Relaxed crystal structures

Lu16Zr15TiO56 (Cm), relaxed in r2SCAN:
{"group": "Cm", "cell": {"a": 13.678, "b": 18.542, "c": 11.926, "beta": 114.32}, "sites": [["Lu", "4b", 0, 0.0937, 0], ["Lu", "4b", 0.0003, 0.3432, 0.502], ["Lu", "4b", 0.0005, 0.4052, 0.0036], ["Lu", "4b", 0.2492, 0.3477, 0.9991], ["Lu", "4b", 0.2504, 0.1561, 0.0027], ["Lu", "4b", 0.2504, 0.4054, 0.5073], ["Lu", "4b", 0.2522, 0.0944, 0.5036], ["Lu", "4b", 0.4993, 0.3466, 0.5025], ["Zr", "2a", 0.0296, 0, 0.303], ["Zr", "2a", 0.2213, 0, 0.2013], ["Zr", "2a", 0.2793, 0, 0.8018], ["Zr", "2a", 0.4788, 0, 0.705], ["Zr", "2a", 0.5294, 0, 0.3052], ["Zr", "2a", 0.722, 0, 0.2052], ["Zr", "2a", 0.971, 0, 0.705], ["Zr", "4b", 0.0289, 0.2508, 0.8029], ["Zr", "4b", 0.2211, 0.2476, 0.7019], ["Zr", "4b", 0.2781, 0.2512, 0.3026], ["Zr", "4b", 0.4698, 0.2524, 0.2], ["Ti", "2a", 0.7788, 0, 0.8048], ["O", "2a", 0.0378, 0, 0.1348], ["O", "2a", 0.1247, 0, 0.747], ["O", "2a", 0.2144, 0, 0.3709], ["O", "2a", 0.2923, 0, 0.6358], ["O", "2a", 0.3751, 0, 0.2519], ["O", "2a", 0.4657, 0, 0.8711], ["O", "2a", 0.5378, 0, 0.1365], ["O", "2a", 0.6355, 0, 0.7551], ["O", "2a", 0.7136, 0, 0.3744], ["O", "2a", 0.7875, 0, 0.6465], ["O", "2a", 0.8763, 0, 0.2578], ["O", "2a", 0.9661, 0, 0.8729], ["O", "4b", 0.0366, 0.2482, 0.6343], ["O", "4b", 0.0665, 0.1618, 0.9022], ["O", "4b", 0.0664, 0.3407, 0.9011], ["O", "4b", 0.0665, 0.4112, 0.4049], ["O", "4b", 0.0678, 0.0891, 0.4021], ["O", "4b", 0.1237, 0.2469, 0.2488], ["O", "4b", 0.1829, 0.335, 0.5993], ["O", "4b", 0.1837, 0.0889, 0.1012], ["O", "4b", 0.1837, 0.1579, 0.6047], ["O", "4b", 0.1845, 0.4116, 0.1037], ["O", "4b", 0.2129, 0.2512, 0.8703], ["O", "4b", 0.2865, 0.2519, 0.1336], ["O", "4b", 0.3142, 0.3398, 0.4031], ["O", "4b", 0.3141, 0.4175, 0.8977], ["O", "4b", 0.3168, 0.0885, 0.9035], ["O", "4b", 0.3174, 0.1628, 0.405], ["O", "4b", 0.3752, 0.2483, 0.7541], ["O", "4b", 0.4303, 0.3405, 0.0968], ["O", "4b", 0.432, 0.4116, 0.6035], ["O", "4b", 0.4338, 0.1627, 0.1021], ["O", "4b", 0.4382, 0.0883, 0.6039], ["O", "4b", 0.4622, 0.2519, 0.3691]]}

Lu16Zr15SnO56 (Cm), relaxed in r2SCAN:
{"group": "Cm", "cell": {"a": 13.698, "b": 18.573, "c": 11.949, "beta": 114.27}, "sites": [["Lu", "4b", 0, 0.0948, 0], ["Lu", "4b", 0.0005, 0.1555, 0.5002], ["Lu", "4b", 0.0003, 0.4049, 0.9999], ["Lu", "4b", 0.0008, 0.3451, 0.5008], ["Lu", "4b", 0.2496, 0.0946, 0.4996], ["Lu", "4b", 0.2503, 0.1551, 0.0006], ["Lu", "4b", 0.2512, 0.3452, 0.0017], ["Lu", "4b", 0.251, 0.4049, 0.4995], ["Zr", "2a", 0.0255, 0, 0.2999], ["Zr", "2a", 0.2205, 0, 0.1997], ["Zr", "2a", 0.2791, 0, 0.8009], ["Zr", "2a", 0.4713, 0, 0.6996], ["Zr", "2a", 0.5284, 0, 0.3002], ["Zr", "2a", 0.7789, 0, 0.7999], ["Zr", "2a", 0.9715, 0, 0.6993], ["Zr", "4b", 0.0298, 0.2502, 0.8015], ["Zr", "4b", 0.2221, 0.25, 0.7001], ["Zr", "4b", 0.2793, 0.2492, 0.301], ["Zr", "4b", 0.4717, 0.2499, 0.1999], ["Sn", "2a", 0.719, 0, 0.1986], ["O", "2a", 0.0364, 0, 0.1322], ["O", "2a", 0.1254, 0, 0.7505], ["O", "2a", 0.2121, 0, 0.3676], ["O", "2a", 0.2872, 0, 0.6323], ["O", "2a", 0.3743, 0, 0.245], ["O", "2a", 0.4632, 0, 0.8681], ["O", "2a", 0.5406, 0, 0.1329], ["O", "2a", 0.6249, 0, 0.7483], ["O", "2a", 0.7143, 0, 0.3652], ["O", "2a", 0.7873, 0, 0.6311], ["O", "2a", 0.8735, 0, 0.2528], ["O", "2a", 0.9627, 0, 0.8674], ["O", "4b", 0.038, 0.2504, 0.6331], ["O", "4b", 0.0661, 0.0887, 0.4005], ["O", "4b", 0.0668, 0.1611, 0.9004], ["O", "4b", 0.0673, 0.4123, 0.4019], ["O", "4b", 0.0681, 0.3386, 0.9028], ["O", "4b", 0.1256, 0.2495, 0.2509], ["O", "4b", 0.1831, 0.0888, 0.0999], ["O", "4b", 0.184, 0.1615, 0.5996], ["O", "4b", 0.1839, 0.4106, 0.102], ["O", "4b", 0.1849, 0.3385, 0.5994], ["O", "4b", 0.2135, 0.2501, 0.8686], ["O", "4b", 0.2879, 0.2498, 0.1327], ["O", "4b", 0.3163, 0.4115, 0.9005], ["O", "4b", 0.3167, 0.0886, 0.9011], ["O", "4b", 0.3171, 0.1602, 0.3999], ["O", "4b", 0.3175, 0.3371, 0.4028], ["O", "4b", 0.3761, 0.249, 0.7523], ["O", "4b", 0.4337, 0.0889, 0.6001], ["O", "4b", 0.4343, 0.161, 0.1004], ["O", "4b", 0.434, 0.3387, 0.0997], ["O", "4b", 0.4342, 0.4112, 0.5996], ["O", "4b", 0.4636, 0.2494, 0.3683]]}

Lu16Zr15SiO56 (Cm), relaxed in r2SCAN:
{"group": "Cm", "cell": {"a": 13.672, "b": 18.511, "c": 11.851, "beta": 114.29}, "sites": [["Lu", "4b", 0, 0.0926, 0], ["Lu", "4b", 0.0033, 0.4054, 0.9933], ["Lu", "4b", 0.0042, 0.3415, 0.497], ["Lu", "4b", 0.0052, 0.1514, 0.4945], ["Lu", "4b", 0.2504, 0.4057, 0.4943], ["Lu", "4b", 0.2527, 0.0952, 0.4852], ["Lu", "4b", 0.2527, 0.3415, 0.9941], ["Lu", "4b", 0.2543, 0.1467, 0.0052], ["Zr", "2a", 0.0275, 0, 0.289], ["Zr", "2a", 0.2807, 0, 0.7886], ["Zr", "2a", 0.4735, 0, 0.6892], ["Zr", "2a", 0.5223, 0, 0.292], ["Zr", "2a", 0.7247, 0, 0.1977], ["Zr", "2a", 0.7816, 0, 0.7967], ["Zr", "2a", 0.9738, 0, 0.6952], ["Zr", "4b", 0.0355, 0.2437, 0.8005], ["Zr", "4b", 0.2272, 0.2473, 0.6968], ["Zr", "4b", 0.2823, 0.2544, 0.2959], ["Zr", "4b", 0.4746, 0.2468, 0.1952], ["Si", "2a", 0.2353, 0, 0.1959], ["O", "2a", 0.0042, 0, 0.1127], ["O", "2a", 0.1265, 0, 0.7342], ["O", "2a", 0.2134, 0, 0.3261], ["O", "2a", 0.2884, 0, 0.6163], ["O", "2a", 0.3648, 0, 0.239], ["O", "2a", 0.4652, 0, 0.8587], ["O", "2a", 0.5383, 0, 0.126], ["O", "2a", 0.6272, 0, 0.741], ["O", "2a", 0.7063, 0, 0.3616], ["O", "2a", 0.7887, 0, 0.6264], ["O", "2a", 0.8807, 0, 0.2768], ["O", "2a", 0.964, 0, 0.8622], ["O", "4b", 0.0427, 0.2455, 0.6301], ["O", "4b", 0.0631, 0.4113, 0.3937], ["O", "4b", 0.0696, 0.3345, 0.8969], ["O", "4b", 0.0746, 0.0887, 0.391], ["O", "4b", 0.0769, 0.1561, 0.9072], ["O", "4b", 0.128, 0.2543, 0.243], ["O", "4b", 0.186, 0.3356, 0.5924], ["O", "4b", 0.1881, 0.073, 0.1103], ["O", "4b", 0.1888, 0.4117, 0.094], ["O", "4b", 0.1925, 0.159, 0.5943], ["O", "4b", 0.2176, 0.2444, 0.866], ["O", "4b", 0.2902, 0.2458, 0.1277], ["O", "4b", 0.3171, 0.4097, 0.8944], ["O", "4b", 0.3182, 0.0873, 0.8939], ["O", "4b", 0.3215, 0.1673, 0.3987], ["O", "4b", 0.3207, 0.3448, 0.3917], ["O", "4b", 0.3816, 0.2566, 0.7534], ["O", "4b", 0.4352, 0.3354, 0.0945], ["O", "4b", 0.4363, 0.0893, 0.5906], ["O", "4b", 0.4355, 0.41, 0.5977], ["O", "4b", 0.4369, 0.1553, 0.1], ["O", "4b", 0.4676, 0.2533, 0.3642]]}

Lu15BiZr16O56 (C2), relaxed in r2SCAN:
{"group": "C2", "cell": {"a": 13.74, "b": 18.585, "c": 11.997, "beta": 114.48}, "sites": [["Lu", "2a", 0, 0, 0], ["Lu", "2a", 0, 0.1889, 0], ["Lu", "2a", 0, 0.5019, 0], ["Lu", "2a", 0, 0.6927, 0], ["Lu", "2b", 0, 0.2524, 0.5], ["Lu", "2b", 0, 0.7521, 0.5], ["Lu", "2b", 0, 0.9414, 0.5], ["Lu", "4c", 0.2463, 0.0034, 0.501], ["Lu", "4c", 0.2491, 0.1927, 0.4989], ["Lu", "4c", 0.2497, 0.2508, 0.0006], ["Lu", "4c", 0.2498, 0.4409, 0.0012], ["Bi", "2b", 0, 0.4459, 0.5], ["Zr", "4c", 0.0285, 0.0973, 0.2995], ["Zr", "4c", 0.0293, 0.3454, 0.8031], ["Zr", "4c", 0.0291, 0.8452, 0.8005], ["Zr", "4c", 0.0296, 0.5991, 0.2983], ["Zr", "4c", 0.2215, 0.8469, 0.6997], ["Zr", "4c", 0.2218, 0.5975, 0.1986], ["Zr", "4c", 0.2227, 0.0944, 0.2011], ["Zr", "4c", 0.2231, 0.3466, 0.7023], ["O", "4c", 0.0359, 0.8466, 0.6321], ["O", "4c", 0.0365, 0.5978, 0.1308], ["O", "4c", 0.0386, 0.0949, 0.1324], ["O", "4c", 0.0405, 0.3444, 0.6369], ["O", "4c", 0.0638, 0.0091, 0.4005], ["O", "4c", 0.0653, 0.1854, 0.4006], ["O", "4c", 0.0659, 0.2568, 0.9028], ["O", "4c", 0.0659, 0.4343, 0.9022], ["O", "4c", 0.0671, 0.6869, 0.3998], ["O", "4c", 0.0667, 0.934, 0.9005], ["O", "4c", 0.0684, 0.7556, 0.8981], ["O", "4c", 0.0757, 0.5096, 0.3949], ["O", "4c", 0.1219, 0.5916, 0.7389], ["O", "4c", 0.1224, 0.8417, 0.238], ["O", "4c", 0.1253, 0.3457, 0.2523], ["O", "4c", 0.1259, 0.0983, 0.7582], ["O", "4c", 0.1821, 0.936, 0.6005], ["O", "4c", 0.183, 0.5083, 0.0993], ["O", "4c", 0.1832, 0.6865, 0.1001], ["O", "4c", 0.1829, 0.7583, 0.6001], ["O", "4c", 0.1843, 0.0065, 0.0993], ["O", "4c", 0.1839, 0.2605, 0.5963], ["O", "4c", 0.1857, 0.1822, 0.0994], ["O", "4c", 0.1939, 0.4363, 0.6045], ["O", "4c", 0.2112, 0.0974, 0.3676], ["O", "4c", 0.2123, 0.3461, 0.8697], ["O", "4c", 0.2133, 0.846, 0.8673], ["O", "4c", 0.2159, 0.5999, 0.367]]}

Lu15InZr16O56 (C2), relaxed in r2SCAN:
{"group": "C2", "cell": {"a": 13.709, "b": 18.517, "c": 11.969, "beta": 114.36}, "sites": [["Lu", "2a", 0, 0, 0], ["Lu", "2a", 0, 0.1903, 0], ["Lu", "2a", 0, 0.499, 0], ["Lu", "2a", 0, 0.6885, 0], ["Lu", "2b", 0, 0.2484, 0.5], ["Lu", "2b", 0, 0.7484, 0.5], ["Lu", "2b", 0, 0.9384, 0.5], ["Lu", "4c", 0.2497, 0.4981, 0.5007], ["Lu", "4c", 0.2495, 0.688, 0.4993], ["Lu", "4c", 0.2497, 0.7494, 0], ["Lu", "4c", 0.2497, 0.9393, 0.0003], ["In", "2b", 0, 0.4379, 0.5], ["Zr", "4c", 0.0283, 0.3448, 0.7996], ["Zr", "4c", 0.0275, 0.5926, 0.3003], ["Zr", "4c", 0.0282, 0.8447, 0.7999], ["Zr", "4c", 0.0286, 0.0936, 0.3004], ["Zr", "4c", 0.2207, 0.095, 0.1994], ["Zr", "4c", 0.2206, 0.3435, 0.699], ["Zr", "4c", 0.221, 0.5937, 0.2003], ["Zr", "4c", 0.2211, 0.8434, 0.7001], ["O", "4c", 0.0353, 0.3434, 0.6311], ["O", "4c", 0.0366, 0.0949, 0.1322], ["O", "4c", 0.0374, 0.5936, 0.1326], ["O", "4c", 0.0376, 0.8434, 0.6322], ["O", "4c", 0.0629, 0.5033, 0.3997], ["O", "4c", 0.0649, 0.7563, 0.901], ["O", "4c", 0.0661, 0.6815, 0.4009], ["O", "4c", 0.0659, 0.9335, 0.9001], ["O", "4c", 0.0669, 0.0044, 0.4002], ["O", "4c", 0.0673, 0.1823, 0.4007], ["O", "4c", 0.0671, 0.2558, 0.8998], ["O", "4c", 0.0672, 0.4336, 0.8999], ["O", "4c", 0.1247, 0.0936, 0.7463], ["O", "4c", 0.1246, 0.3444, 0.245], ["O", "4c", 0.1264, 0.5967, 0.7548], ["O", "4c", 0.1266, 0.8469, 0.2565], ["O", "4c", 0.1799, 0.4324, 0.5979], ["O", "4c", 0.1833, 0.006, 0.0994], ["O", "4c", 0.1829, 0.1842, 0.1001], ["O", "4c", 0.1838, 0.2535, 0.6019], ["O", "4c", 0.1841, 0.5053, 0.0998], ["O", "4c", 0.1836, 0.6824, 0.0993], ["O", "4c", 0.1842, 0.7547, 0.5993], ["O", "4c", 0.1839, 0.9319, 0.5991], ["O", "4c", 0.2112, 0.592, 0.3682], ["O", "4c", 0.2118, 0.8443, 0.8679], ["O", "4c", 0.2132, 0.0934, 0.3678], ["O", "4c", 0.2133, 0.3442, 0.8672]]}

LaLu15Zr16O56 (C2), relaxed in r2SCAN:
{"group": "C2", "cell": {"a": 13.762, "b": 18.543, "c": 12.013, "beta": 114.74}, "sites": [["La", "2a", 0, 0, 0], ["Lu", "2a", 0, 0.2999, 0], ["Lu", "2a", 0, 0.4895, 0], ["Lu", "2a", 0, 0.8024, 0], ["Lu", "2b", 0, 0.0486, 0.5], ["Lu", "2b", 0, 0.2407, 0.5], ["Lu", "2b", 0, 0.5465, 0.5], ["Lu", "2b", 0, 0.7351, 0.5], ["Lu", "4c", 0.2432, 0.5522, 0.0012], ["Lu", "4c", 0.2483, 0.742, 0.9986], ["Lu", "4c", 0.2496, 0.7974, 0.5003], ["Lu", "4c", 0.2496, 0.988, 0.5015], ["Zr", "4c", 0.0279, 0.6464, 0.7983], ["Zr", "4c", 0.0293, 0.3919, 0.3003], ["Zr", "4c", 0.0296, 0.8921, 0.3023], ["Zr", "4c", 0.0306, 0.1477, 0.7975], ["Zr", "4c", 0.2221, 0.1451, 0.6981], ["Zr", "4c", 0.2218, 0.3949, 0.2004], ["Zr", "4c", 0.2244, 0.8958, 0.2033], ["Zr", "4c", 0.2247, 0.6406, 0.7037], ["O", "4c", 0.0352, 0.3944, 0.132], ["O", "4c", 0.0357, 0.1452, 0.6299], ["O", "4c", 0.0401, 0.6416, 0.6326], ["O", "4c", 0.0426, 0.8945, 0.1376], ["O", "4c", 0.0614, 0.5585, 0.9003], ["O", "4c", 0.0635, 0.735, 0.8993], ["O", "4c", 0.0654, 0.981, 0.4017], ["O", "4c", 0.0656, 0.8031, 0.403], ["O", "4c", 0.0675, 0.2356, 0.8991], ["O", "4c", 0.0672, 0.4807, 0.4009], ["O", "4c", 0.0692, 0.3012, 0.3959], ["O", "4c", 0.0816, 0.0584, 0.8931], ["O", "4c", 0.1181, 0.1341, 0.2263], ["O", "4c", 0.1208, 0.3874, 0.7322], ["O", "4c", 0.1255, 0.8924, 0.7552], ["O", "4c", 0.1271, 0.647, 0.2659], ["O", "4c", 0.1811, 0.4845, 0.1016], ["O", "4c", 0.1823, 0.2343, 0.6004], ["O", "4c", 0.1823, 0.3062, 0.1008], ["O", "4c", 0.1825, 0.055, 0.5998], ["O", "4c", 0.1837, 0.8107, 0.0945], ["O", "4c", 0.1856, 0.5531, 0.6006], ["O", "4c", 0.1883, 0.7278, 0.6003], ["O", "4c", 0.1994, 0.9856, 0.1064], ["O", "4c", 0.2099, 0.6463, 0.868], ["O", "4c", 0.2121, 0.8932, 0.3702], ["O", "4c", 0.2139, 0.3929, 0.3675], ["O", "4c", 0.2183, 0.1501, 0.8667]]}

Lu16HfZr15O56 (Cm), relaxed in r2SCAN:
{"group": "Cm", "cell": {"a": 13.707, "b": 18.552, "c": 11.966, "beta": 114.33}, "sites": [["Lu", "4b", 0, 0.0949, 0], ["Lu", "4b", 0.0001, 0.1552, 0.5001], ["Lu", "4b", 0.0002, 0.345, 0.5003], ["Lu", "4b", 0.0004, 0.4051, 0.0003], ["Lu", "4b", 0.2498, 0.0948, 0.4999], ["Lu", "4b", 0.2501, 0.1551, 0.0002], ["Lu", "4b", 0.2503, 0.3451, 0.0005], ["Lu", "4b", 0.2502, 0.4051, 0.4998], ["Hf", "2a", 0.7203, 0, 0.1995], ["Zr", "2a", 0.0274, 0, 0.3], ["Zr", "2a", 0.221, 0, 0.1998], ["Zr", "2a", 0.279, 0, 0.8007], ["Zr", "2a", 0.4713, 0, 0.6997], ["Zr", "2a", 0.5287, 0, 0.3004], ["Zr", "2a", 0.7788, 0, 0.8002], ["Zr", "2a", 0.9714, 0, 0.6996], ["Zr", "4b", 0.0291, 0.2501, 0.8007], ["Zr", "4b", 0.2215, 0.25, 0.6998], ["Zr", "4b", 0.2789, 0.2497, 0.3006], ["Zr", "4b", 0.4714, 0.25, 0.1997], ["O", "2a", 0.0368, 0, 0.1322], ["O", "2a", 0.1252, 0, 0.7505], ["O", "2a", 0.2125, 0, 0.3678], ["O", "2a", 0.2872, 0, 0.6323], ["O", "2a", 0.3748, 0, 0.2489], ["O", "2a", 0.4631, 0, 0.8681], ["O", "2a", 0.5385, 0, 0.1328], ["O", "2a", 0.625, 0, 0.7494], ["O", "2a", 0.7131, 0, 0.3665], ["O", "2a", 0.7873, 0, 0.6319], ["O", "2a", 0.8738, 0, 0.2504], ["O", "2a", 0.9628, 0, 0.8677], ["O", "4b", 0.0374, 0.2501, 0.6324], ["O", "4b", 0.066, 0.0887, 0.4003], ["O", "4b", 0.0665, 0.1612, 0.9005], ["O", "4b", 0.0669, 0.3387, 0.9011], ["O", "4b", 0.0666, 0.4115, 0.4008], ["O", "4b", 0.1251, 0.2499, 0.2501], ["O", "4b", 0.1835, 0.0888, 0.0997], ["O", "4b", 0.1836, 0.1614, 0.5995], ["O", "4b", 0.184, 0.3387, 0.5995], ["O", "4b", 0.1842, 0.4118, 0.1], ["O", "4b", 0.213, 0.25, 0.868], ["O", "4b", 0.2874, 0.25, 0.1324], ["O", "4b", 0.3164, 0.4113, 0.9004], ["O", "4b", 0.3167, 0.0887, 0.9008], ["O", "4b", 0.3165, 0.1609, 0.4003], ["O", "4b", 0.3166, 0.3383, 0.4011], ["O", "4b", 0.3753, 0.2498, 0.7505], ["O", "4b", 0.4336, 0.0888, 0.5997], ["O", "4b", 0.4339, 0.1612, 0.0999], ["O", "4b", 0.4337, 0.3388, 0.0997], ["O", "4b", 0.4338, 0.4113, 0.5995], ["O", "4b", 0.463, 0.2498, 0.368]]}

Lu15ScZr16O56 (C2), relaxed in r2SCAN:
{"group": "C2", "cell": {"a": 13.691, "b": 18.495, "c": 11.96, "beta": 114.35}, "sites": [["Lu", "2a", 0, 0, 0], ["Lu", "2a", 0, 0.1893, 0], ["Lu", "2a", 0, 0.5018, 0], ["Lu", "2a", 0, 0.6925, 0], ["Lu", "2b", 0, 0.2492, 0.5], ["Lu", "2b", 0, 0.4395, 0.5], ["Lu", "2b", 0, 0.7495, 0.5], ["Lu", "4c", 0.2481, 0.9983, 0.501], ["Lu", "4c", 0.2491, 0.1886, 0.499], ["Lu", "4c", 0.2495, 0.2509, 0.0002], ["Lu", "4c", 0.2496, 0.4407, 0.0007], ["Sc", "2b", 0, 0.938, 0.5], ["Zr", "4c", 0.0271, 0.0925, 0.3009], ["Zr", "4c", 0.0276, 0.3463, 0.7998], ["Zr", "4c", 0.0283, 0.8463, 0.7984], ["Zr", "4c", 0.0288, 0.5944, 0.3007], ["Zr", "4c", 0.2194, 0.8449, 0.6976], ["Zr", "4c", 0.2208, 0.0945, 0.2007], ["Zr", "4c", 0.2211, 0.3442, 0.7002], ["Zr", "4c", 0.2206, 0.597, 0.199], ["O", "4c", 0.0348, 0.8454, 0.6293], ["O", "4c", 0.0364, 0.5967, 0.1321], ["O", "4c", 0.0376, 0.0943, 0.1331], ["O", "4c", 0.0377, 0.3445, 0.6323], ["O", "4c", 0.0583, 0.0033, 0.4014], ["O", "4c", 0.0642, 0.2581, 0.9016], ["O", "4c", 0.0656, 0.1816, 0.4012], ["O", "4c", 0.0656, 0.4353, 0.8998], ["O", "4c", 0.0673, 0.7574, 0.8989], ["O", "4c", 0.067, 0.9352, 0.8988], ["O", "4c", 0.0681, 0.5051, 0.4004], ["O", "4c", 0.0676, 0.6833, 0.4007], ["O", "4c", 0.1243, 0.5939, 0.7436], ["O", "4c", 0.1245, 0.8456, 0.2454], ["O", "4c", 0.1272, 0.0994, 0.7598], ["O", "4c", 0.1276, 0.3493, 0.2591], ["O", "4c", 0.1761, 0.9331, 0.5957], ["O", "4c", 0.1824, 0.6868, 0.1006], ["O", "4c", 0.1831, 0.5077, 0.0996], ["O", "4c", 0.1842, 0.006, 0.1001], ["O", "4c", 0.1838, 0.1831, 0.0991], ["O", "4c", 0.1842, 0.2553, 0.5994], ["O", "4c", 0.184, 0.7541, 0.6021], ["O", "4c", 0.1846, 0.4326, 0.5988], ["O", "4c", 0.2101, 0.092, 0.3683], ["O", "4c", 0.2116, 0.3457, 0.8681], ["O", "4c", 0.2142, 0.594, 0.368], ["O", "4c", 0.2135, 0.8457, 0.8667]]}
